Relaxed surfaces of Tm2S3 (P21/m)

Miller indices refer to the conventional cell with roughly a = 10.9 Å, b = 3.9 Å, c = 11.2 Å, beta = 108.9°. A slab's termination, or an adsorbate's site, needn't be the most stable one. Unless it was free, the lattice is the bulk crystal's, which may come from another functional.

A (30-1) slab (36 S and 24 Tm atoms), relaxed in r2SCAN with the first 22 atoms held:
60
Lattice="3.8705 0 0 0 31.5386 0 0 0 25.8712" pbc="T T F"
S 0.968 2.353 10.98
S 2.903 18.681 11.271
S 0.968 15.107 11.594
S 2.903 31.149 11.603
S 2.903 11.706 11.786
S 2.903 23.663 12.303
S 2.903 27.317 12.361
Tm 0.968 25.405 12.571
Tm 0.968 29.539 12.72
Tm 0.968 17.538 12.811
Tm 2.903 21.059 12.773
Tm 0.968 10.48 13.098
Tm 2.903 14.001 13.06
Tm 2.903 2 13.151
Tm 2.903 6.134 13.3
S 0.968 4.222 13.51
S 0.968 7.876 13.568
S 0.968 19.832 14.086
S 0.968 0.39 14.269
S 2.903 16.431 14.277
S 0.968 12.857 14.6
S 2.903 29.186 14.892
S 2.903 8.429 7.821
S 0.968 4.667 7.927
S 2.903 20.7 8.122
S 2.903 1.066 8.18
S 2.903 16.909 8.487
S 2.903 13.181 8.55
Tm 0.968 14.985 8.921
Tm 0.968 7.089 9.024
Tm 0.968 19.113 9.143
Tm 2.903 3.594 9.25
Tm 2.903 10.543 9.363
S 0.968 25.105 9.544
Tm 0.968 0.134 9.572
S 0.968 28.837 9.572
Tm 2.903 22.845 9.686
Tm 2.903 27.121 9.758
S 0.968 9.341 10.585
S 2.903 5.947 10.74
S 0.968 21.405 10.769
S 2.903 10.133 15.102
S 0.968 25.592 15.132
S 2.903 22.198 15.286
Tm 0.968 4.418 16.114
Tm 0.968 8.694 16.185
S 2.903 2.702 16.299
S 2.903 6.434 16.328
Tm 2.903 31.405 16.299
Tm 0.968 20.996 16.509
Tm 0.968 27.945 16.621
Tm 2.903 12.425 16.728
Tm 2.903 24.449 16.847
Tm 2.903 16.554 16.95
S 0.968 18.358 17.321
S 0.968 14.63 17.384
S 0.968 10.838 17.749
S 0.968 30.473 17.692
S 2.903 26.872 17.944
S 0.968 23.11 18.05

A (10-1) slab (24 S and 16 Tm atoms), relaxed in r2SCAN:
40
Lattice="3.8705 0 0 0 12.7795 0 0 0 32.6147" pbc="T T F"
S 2.903 9.501 7.633
Tm 0.968 7.894 8.375
S 2.903 6.055 8.642
S 0.968 12.552 8.625
Tm 2.903 1.414 9.271
Tm 2.903 10.741 9.924
S 0.968 3.151 10.124
S 0.968 9.14 10.649
Tm 2.903 5.014 10.971
S 2.903 0.333 11.553
S 0.968 6.161 12.304
Tm 0.968 1.813 12.594
S 2.903 10.252 13.112
S 2.903 3.52 13.338
Tm 0.968 8.55 13.483
S 0.968 0.431 14.826
Tm 0.968 5.091 14.98
S 2.903 7.024 14.992
Tm 2.903 11.447 15.41
S 0.968 9.648 16.093
S 2.903 3.559 16.522
Tm 0.968 1.759 17.205
S 0.968 6.182 17.623
Tm 2.903 8.116 17.635
S 2.903 12.776 17.789
Tm 2.903 4.657 19.132
S 0.968 9.687 19.277
S 0.968 2.955 19.502
Tm 2.903 11.394 20.021
S 2.903 7.046 20.311
S 0.968 0.095 21.061
Tm 0.968 8.193 21.644
S 2.903 4.067 21.966
S 2.903 10.056 22.491
Tm 0.968 2.466 22.69
Tm 0.968 11.793 23.344
S 2.903 0.655 23.989
S 0.968 7.151 23.973
Tm 2.903 5.313 24.24
S 0.968 3.706 24.982

A (10-2) slab (24 S and 16 Tm atoms), relaxed in r2SCAN with the first 11 atoms held:
40
Lattice="3.8705 0 0 0 20.9563 0 0 0 26.8637" pbc="T T F"
Tm 0.968 8.785 12.058
Tm 2.903 12.171 12.124
S 0.968 2.875 13.138
S 0.968 20.001 13.099
Tm 2.903 4.781 13.35
S 0.968 16.229 13.456
S 0.968 6.605 13.568
S 2.903 9.929 13.604
S 0.968 12.817 13.764
Tm 2.903 0.821 13.927
Tm 2.903 17.981 13.854
S 0.968 8.36 7.627
S 0.968 12.087 7.556
S 0.968 4.616 7.914
Tm 2.903 13.978 8.021
S 0.968 15.761 8.024
Tm 2.903 6.357 8.437
Tm 2.903 10.089 8.564
S 2.903 0.971 10.238
Tm 0.968 3.215 10.158
S 2.903 8.093 10.432
S 0.968 11.021 10.572
S 2.903 14.361 10.63
S 2.903 18.195 10.621
Tm 0.968 20.098 10.569
S 2.903 4.8 10.699
Tm 0.968 16.125 10.671
Tm 0.968 10.655 15.671
Tm 0.968 14.497 15.773
S 2.903 19.717 15.791
S 0.968 1.725 15.903
S 2.903 4.896 15.856
S 2.903 16.164 16.166
Tm 0.968 6.593 16.506
S 2.903 8.551 16.622
S 2.903 12.343 16.566
Tm 0.968 20.695 17.449
Tm 2.903 3.163 17.784
S 0.968 4.682 18.596
S 2.903 0.698 18.886

A (20-1) slab (24 S and 16 Tm atoms), relaxed in r2SCAN with the first 18 atoms held:
40
Lattice="3.8705 0 0 0 21.3435 0 0 0 24.8981" pbc="T T F"
S 2.903 2.083 10.49
Tm 2.903 20.781 10.511
S 0.968 12.388 10.92
Tm 0.968 3.755 11.049
S 2.903 9.58 11.069
S 2.903 5.674 11.167
S 2.903 15.965 11.208
S 0.968 19.35 11.596
Tm 0.968 7.804 11.898
Tm 2.903 11.672 13
S 2.903 0.126 13.302
S 0.968 3.51 13.69
S 0.968 13.801 13.731
S 0.968 9.896 13.829
Tm 2.903 15.721 13.849
S 2.903 7.087 13.978
S 0.968 17.393 14.408
Tm 0.968 20.038 14.387
S 2.903 11.598 7.909
S 0.968 0.484 8.036
Tm 2.903 2.113 7.95
S 0.968 4.218 8.086
S 0.968 15.146 8.234
Tm 2.903 6.102 8.62
S 0.968 7.78 8.682
S 2.903 18.818 8.726
Tm 0.968 10.491 9.155
Tm 2.903 13.915 9.383
Tm 0.968 17.384 9.719
Tm 2.903 2.092 15.179
Tm 0.968 5.561 15.515
Tm 2.903 8.985 15.743
S 0.968 0.658 16.172
S 2.903 11.695 16.216
Tm 0.968 13.374 16.278
S 2.903 4.329 16.664
S 2.903 15.258 16.812
Tm 0.968 17.363 16.948
S 2.903 18.992 16.862
S 0.968 7.878 16.989
